Relaxed surfaces of Sc2OsPb (Fm-3m)

Miller indices refer to the conventional cell with roughly a = 6.8 Å. A slab's termination, or an adsorbate's site, needn't be the most stable one. Unless it was free, the lattice is the bulk crystal's, which may come from another functional.

A (110) slab (4 Os, 4 Pb and 8 Sc atoms), relaxed in r2SCAN:
16
Lattice="4.7983 0 0 0 6.7859 0 0 0 22.0975" pbc="T T F"
Pb 0 3.393 6.881
Sc 2.399 1.65 7.504
Sc 2.399 5.135 7.504
Os 0 0 7.761
Sc 0 1.744 9.717
Sc 0 5.042 9.717
Os 2.399 3.393 9.813
Pb 2.399 0 9.968
Pb 0 3.393 12.129
Os 0 0 12.285
Sc 2.399 1.649 12.38
Sc 2.399 5.137 12.38
Os 2.399 3.393 14.337
Sc 0 1.742 14.594
Sc 0 5.043 14.594
Pb 2.399 0 15.217

A (110) slab with O added as an adsorbate (1 O, 8 Os, 8 Pb and 16 Sc atoms), relaxed in r2SCAN with the first 16 atoms held:
33
Lattice="4.7983 6.7859 0 -4.7983 6.7859 0 0 0 22.0975" pbc="T T F"
Pb 0 3.393 5.631
Pb 0 10.179 5.631
Sc -2.399 5.135 6.254
Sc 2.399 5.135 6.254
Sc -2.399 8.436 6.254
Sc 2.399 8.436 6.254
Os 0 0 6.511
Os 0 6.786 6.511
Sc 0 1.744 8.467
Sc 0 5.042 8.467
Sc 0 8.53 8.467
Sc 0 11.828 8.467
Os -2.399 3.393 8.563
Os 2.399 3.393 8.563
Pb -2.399 6.786 8.718
Pb 2.399 6.786 8.718
Pb -0.26 3.393 10.904
Pb -0.156 10.179 10.87
Os -0.093 6.792 11.009
Os 4.705 6.779 11.009
Sc 2.223 5.083 11.099
Sc -2.539 5.19 11.134
Sc 2.26 8.382 11.134
Sc -2.575 8.489 11.099
Os -2.286 3.393 13.031
Os 2.16 3.393 13.105
Sc -0.174 1.754 13.351
Sc -0.174 5.032 13.351
Sc -0.044 8.581 13.437
Sc -0.044 11.777 13.437
Pb 2.285 6.572 13.898
Pb -2.513 7 13.898
O 0.87 10.179 14.202
